Relaxed structures: P4/nmm Bi2OS2(001) on Fm-3m PbSe(100)

5 cells of Bi2OS2(001) on 4 of PbSe(100), with [2-10] along [011]; the film is strained by −1.6% and −1.6% in the plane and +1.6% along its normal. The learned potential PET-MAD placed the film on the substrate, for up to three pairs of terminations. DFT then relaxed up to 6 Å on each side of the interface, with the rest of the substrate held and the rest of the film rigid, and the same atoms of each slab alone.

The interface (40 Bi, 20 O, 32 Pb, 40 S and 32 Se atoms), relaxed in r2SCAN+rVV10:
164
Lattice="8.6904 0 0 0 8.6904 0 0 0 64" pbc="T T F"
Pb 2.167 2.171 7.023
Pb 6.513 2.171 7.023
Se 4.343 4.338 7.003
Se 8.688 4.338 7.003
Pb 2.167 6.516 7.023
Pb 6.513 6.516 7.023
Se 4.343 8.683 7.003
Se 8.688 8.683 7.003
Pb 4.342 0 9.901
Pb 8.687 0 9.901
Se 2.168 2.169 9.908
Se 6.513 2.169 9.908
Pb 4.342 4.345 9.901
Pb 8.687 4.345 9.901
Se 2.168 6.514 9.908
Se 6.513 6.514 9.908
Se 0 0 13.11
Se 4.345 0 13.11
Pb 2.173 2.173 13.11
Pb 6.518 2.173 13.11
Se 0 4.345 13.11
Se 4.345 4.345 13.11
Pb 2.173 6.518 13.11
Pb 6.518 6.518 13.11
Pb 0 0 16.182
Pb 4.345 0 16.182
Se 2.173 2.173 16.182
Se 6.518 2.173 16.182
Pb 0 4.345 16.182
Pb 4.345 4.345 16.182
Se 2.173 6.518 16.182
Se 6.518 6.518 16.182
Se 0 0 19.255
Se 4.345 0 19.255
Pb 2.173 2.173 19.255
Pb 6.518 2.173 19.255
Se 0 4.345 19.255
Se 4.345 4.345 19.255
Pb 2.173 6.518 19.255
Pb 6.518 6.518 19.255
Pb 0 0 22.327
Pb 4.345 0 22.327
Se 2.173 2.173 22.327
Se 6.518 2.173 22.327
Pb 0 4.345 22.327
Pb 4.345 4.345 22.327
Se 2.173 6.518 22.327
Se 6.518 6.518 22.327
Se -0.001 4.335 25.436
Pb 2.167 2.181 25.501
Pb 6.534 2.17 25.5
Se 4.344 4.335 25.537
Pb 2.157 6.503 25.503
Pb 6.524 6.493 25.503
Se 0 8.679 25.538
Se 4.344 8.68 25.569
Se 6.551 2.149 28.417
Se 2.181 2.194 28.421
Pb 0.003 4.337 28.396
Pb 4.349 4.345 28.423
Se 2.14 6.515 28.424
Se 6.505 6.474 28.421
Pb 0.007 8.685 28.423
Pb 4.348 8.686 28.416
S 0.026 4.316 31.655
S 1.753 0.808 31.796
S 5.21 2.589 31.804
S 3.535 6.039 31.791
S 6.993 7.822 31.797
Bi 7.822 1.712 32.099
Bi 2.627 3.42 32.097
Bi 6.114 5.208 32.099
Bi 0.92 6.917 32.096
Bi 4.372 8.659 32.153
S 7.844 1.725 34.599
S 2.615 3.439 34.598
S 6.128 5.187 34.599
S 0.902 6.901 34.597
S 4.373 8.657 34.64
Bi 1.766 0.837 35.975
Bi 5.242 2.575 35.975
Bi 0.028 4.313 35.975
Bi 3.504 6.051 35.975
Bi 6.98 7.789 35.975
O 6.111 0.837 37.253
O 3.504 1.705 37.251
O 0.896 2.575 37.253
O 6.98 3.443 37.251
O 4.373 4.313 37.253
O 1.766 5.181 37.251
O 7.849 6.051 37.253
O 5.242 6.919 37.251
O 2.635 7.789 37.253
O 0.028 8.657 37.251
Bi 7.853 1.706 38.529
Bi 2.639 3.444 38.529
Bi 6.115 5.182 38.529
Bi 0.901 6.92 38.529
Bi 4.377 8.658 38.529
S 1.766 0.835 39.916
S 5.242 2.573 39.916
S 0.028 4.311 39.916
S 3.504 6.049 39.916
S 6.98 7.787 39.916
Bi 1.766 0.837 42.426
Bi 5.242 2.575 42.426
Bi 0.028 4.313 42.426
Bi 3.504 6.051 42.426
Bi 6.98 7.789 42.426
S 7.852 1.707 42.857
S 2.637 3.445 42.857
S 6.114 5.183 42.857
S 0.899 6.921 42.857
S 4.376 8.659 42.857
S 1.769 0.839 45.782
S 5.246 2.577 45.782
S 0.031 4.315 45.782
S 3.507 6.053 45.782
S 6.984 7.791 45.782
Bi 7.849 1.705 46.215
Bi 2.635 3.443 46.215
Bi 6.111 5.181 46.215
Bi 0.897 6.919 46.215
Bi 4.373 8.657 46.215
S 7.85 1.706 48.726
S 2.635 3.444 48.726
S 6.112 5.182 48.726
S 0.897 6.92 48.726
S 4.374 8.658 48.726
Bi 1.766 0.837 50.112
Bi 5.242 2.575 50.112
Bi 0.028 4.313 50.112
Bi 3.504 6.051 50.112
Bi 6.98 7.789 50.112
O 6.111 0.837 51.39
O 3.504 1.705 51.389
O 0.896 2.575 51.39
O 6.98 3.443 51.389
O 4.373 4.313 51.39
O 1.766 5.181 51.389
O 7.849 6.051 51.39
O 5.242 6.919 51.389
O 2.635 7.789 51.39
O 0.028 8.657 51.389
Bi 7.853 1.706 52.666
Bi 2.639 3.444 52.666
Bi 6.115 5.182 52.666
Bi 0.901 6.92 52.666
Bi 4.377 8.658 52.666
S 1.768 0.837 54.035
S 5.244 2.575 54.035
S 0.03 4.313 54.035
S 3.506 6.051 54.035
S 6.982 7.789 54.035
Bi 1.761 0.84 56.53
Bi 5.237 2.578 56.53
Bi 0.023 4.316 56.53
Bi 3.499 6.054 56.53
Bi 6.975 7.793 56.53
S 7.856 1.712 56.953
S 2.642 3.45 56.953
S 6.118 5.188 56.953
S 0.903 6.926 56.953
S 4.38 8.664 56.953

The strained slab of P4/nmm Bi2OS2(001) alone (40 Bi, 20 O and 40 S atoms), relaxed in r2SCAN+rVV10:
100
Lattice="8.6904 0 0 0 8.6904 0 0 0 38.4" pbc="T T F"
S 1.776 0.84 6.566
S 5.252 2.578 6.566
S 0.038 4.316 6.566
S 3.514 6.054 6.566
S 6.99 7.792 6.566
Bi 7.847 1.707 6.99
Bi 2.633 3.445 6.99
Bi 6.109 5.183 6.99
Bi 0.895 6.921 6.99
Bi 4.371 8.659 6.99
S 7.85 1.702 9.487
S 2.636 3.44 9.487
S 6.112 5.178 9.487
S 0.898 6.916 9.487
S 4.374 8.654 9.487
Bi 1.768 0.833 10.856
Bi 5.244 2.571 10.856
Bi 0.029 4.309 10.856
Bi 3.506 6.047 10.856
Bi 6.982 7.785 10.856
O 6.112 0.833 12.134
O 3.505 1.701 12.132
O 0.898 2.571 12.134
O 6.981 3.439 12.132
O 4.374 4.309 12.134
O 1.767 5.178 12.132
O 7.85 6.047 12.134
O 5.243 6.916 12.132
O 2.636 7.785 12.134
O 0.029 8.654 12.132
Bi 7.854 1.703 13.41
Bi 2.64 3.441 13.41
Bi 6.116 5.179 13.41
Bi 0.902 6.917 13.41
Bi 4.378 8.655 13.41
S 1.768 0.832 14.796
S 5.244 2.57 14.796
S 0.029 4.308 14.796
S 3.506 6.046 14.796
S 6.982 7.784 14.796
Bi 1.767 0.833 17.307
Bi 5.244 2.571 17.307
Bi 0.029 4.309 17.307
Bi 3.506 6.048 17.307
Bi 6.982 7.786 17.307
S 7.853 1.704 17.738
S 2.639 3.442 17.738
S 6.115 5.18 17.738
S 0.901 6.918 17.738
S 4.377 8.656 17.738
S 1.771 0.836 20.663
S 5.247 2.574 20.663
S 0.033 4.312 20.663
S 3.509 6.05 20.663
S 6.985 7.788 20.663
Bi 7.851 1.701 21.095
Bi 2.637 3.439 21.095
Bi 6.113 5.177 21.095
Bi 0.898 6.915 21.095
Bi 4.375 8.653 21.095
S 7.851 1.702 23.607
S 2.637 3.441 23.607
S 6.113 5.179 23.607
S 0.899 6.917 23.607
S 4.375 8.655 23.607
Bi 1.768 0.833 24.993
Bi 5.244 2.571 24.993
Bi 0.029 4.309 24.993
Bi 3.506 6.047 24.993
Bi 6.982 7.785 24.993
O 6.112 0.833 26.271
O 3.505 1.701 26.27
O 0.898 2.571 26.271
O 6.981 3.439 26.27
O 4.374 4.309 26.271
O 1.767 5.178 26.27
O 7.85 6.047 26.271
O 5.243 6.916 26.27
O 2.636 7.785 26.271
O 0.029 8.654 26.27
Bi 7.854 1.703 27.547
Bi 2.64 3.441 27.547
Bi 6.116 5.179 27.547
Bi 0.902 6.917 27.547
Bi 4.378 8.655 27.547
S 1.769 0.834 28.916
S 5.245 2.572 28.916
S 0.031 4.31 28.916
S 3.507 6.048 28.916
S 6.983 7.786 28.916
Bi 1.762 0.837 31.411
Bi 5.239 2.575 31.411
Bi 0.024 4.313 31.411
Bi 3.5 6.051 31.411
Bi 6.977 7.789 31.411
S 7.857 1.708 31.834
S 2.643 3.446 31.834
S 6.119 5.184 31.834
S 0.905 6.922 31.834
S 4.381 8.661 31.834
